Relaxed surfaces of ZrSnO4 (P2/c)

Miller indices refer to the conventional cell with roughly a = 4.8 Å, b = 5.8 Å, c = 5.3 Å, beta = 90.5°. A slab's termination, or an adsorbate's site, needn't be the most stable one. Unless it was free, the lattice is the bulk crystal's, which may come from another functional.

A (010) slab (16 O, 4 Sn and 4 Zr atoms), relaxed in r2SCAN:
24
Lattice="4.8754 0 0 -0.1544 5.2431 0 0 0 25.2585" pbc="T T F"
O 3.63 2.772 7.526
O 1.014 5.092 7.526
Sn -0.039 1.311 8.092
Zr 2.322 3.932 8.633
O 3.539 0.357 9.217
O 1.259 2.265 9.217
O 3.464 3.033 10.361
O 1.18 4.832 10.361
Zr 2.399 1.311 10.849
Sn -0.116 3.932 11.628
O 3.761 0.362 12.053
O 1.037 2.259 12.053
O 3.684 2.984 13.206
O 0.96 4.881 13.206
Sn -0.039 1.311 13.631
Zr 2.322 3.932 14.409
O 3.541 0.411 14.897
O 1.257 2.21 14.897
O 3.462 2.978 16.041
O 1.182 4.886 16.041
Zr 2.399 1.311 16.625
Sn -0.116 3.932 17.166
O 3.707 0.151 17.732
O 1.091 2.471 17.732

A (11-1) slab (32 O, 8 Sn and 8 Zr atoms), relaxed in r2SCAN:
48
Lattice="7.0553 0 0 -3.2623 6.7826 0 0 0 26.6528" pbc="T T F"
O 2.062 4.872 7.763
O 4.442 2.846 7.947
O -0.949 5.432 7.885
O 0.565 2.308 8.462
Zr 2.616 3.148 8.627
Sn 0.849 6.192 8.614
O 2.756 0.931 8.822
Sn -1.033 3.597 8.881
Zr 0.861 0.101 8.988
O 5.778 0.31 9.406
O 4.442 4.961 9.744
O 0.387 4.773 10.03
O 2.683 3.085 10.67
O 5.58 2.812 10.809
O 0.865 0.712 10.958
Zr 5.842 0.897 11.491
O 3.848 0.34 11.614
Sn 4.204 4.229 11.616
Zr 0.717 4.926 12.03
O 2.687 5.556 11.958
Sn 2.344 1.622 12.058
O -1.305 5.105 12.563
O 0.869 3.002 12.749
O 3.728 2.843 13.078
O 6.059 1.045 13.575
O 1.863 0.887 13.904
O 0.775 5.566 14.09
Sn 0.388 2.266 14.595
Zr -1.248 5.745 14.623
O 3.837 5.115 14.695
O -1.117 3.548 15.039
Sn 2.321 6.442 15.037
Zr 3.945 2.991 15.161
O 1.866 3.176 15.695
O 4.207 1.076 15.843
O 0.049 0.804 15.982
O -0.918 5.897 16.623
O 2.082 5.71 16.909
O 4.009 3.578 17.247
Zr 1.871 3.787 17.665
Sn 3.765 0.291 17.772
O -0.024 2.957 17.831
Zr 0.115 0.74 18.026
Sn -1.38 4.479 18.039
O 2.167 1.581 18.191
O 5.345 1.042 18.706
O 0.418 5.239 18.767
O -2.593 5.799 18.89
